Relaxed surfaces of WSe2 (P63/mmc)

Miller indices refer to the conventional cell with roughly a = 3.3 Å, c = 13.0 Å. A slab's termination, or an adsorbate's site, needn't be the most stable one. Unless it was free, the lattice is the bulk crystal's, which may come from another functional.

A (0001) slab (4 Se and 2 W atoms), relaxed in r2SCAN+D4:
6
Lattice="3.3026 0 0 -1.6513 2.8601 0 0 0 24.6803" pbc="T T F"
Se 1.651 0.953 7.37
W 0 1.907 9.034
Se 1.651 0.953 10.697
Se 0 1.907 13.983
W 1.651 0.953 15.647
Se 0 1.907 17.31
